Relaxed crystal structures

MgCdZn2Se4 (I-42m), relaxed in r2SCAN:
{"group": "I-42m", "cell": {"a": 5.823, "c": 11.817}, "sites": [["Mg", "2a", 0, 0, 0], ["Cd", "2b", 0, 0, 0.5], ["Zn", "4d", 0, 0.5, 0.25], ["Se", "8i", 0.2439, 0.2439, 0.1342]]}

MgCdZn2Se4 (I-4), relaxed in r2SCAN:
{"group": "I-4", "cell": {"a": 5.875, "c": 11.599}, "sites": [["Zn", "2a", 0, 0, 0], ["Cd", "2b", 0, 0, 0.5], ["Zn", "2c", 0, 0.5, 0.25], ["Mg", "2d", 0, 0.5, 0.75], ["Se", "8g", 0.2281, 0.244, 0.1277]]}
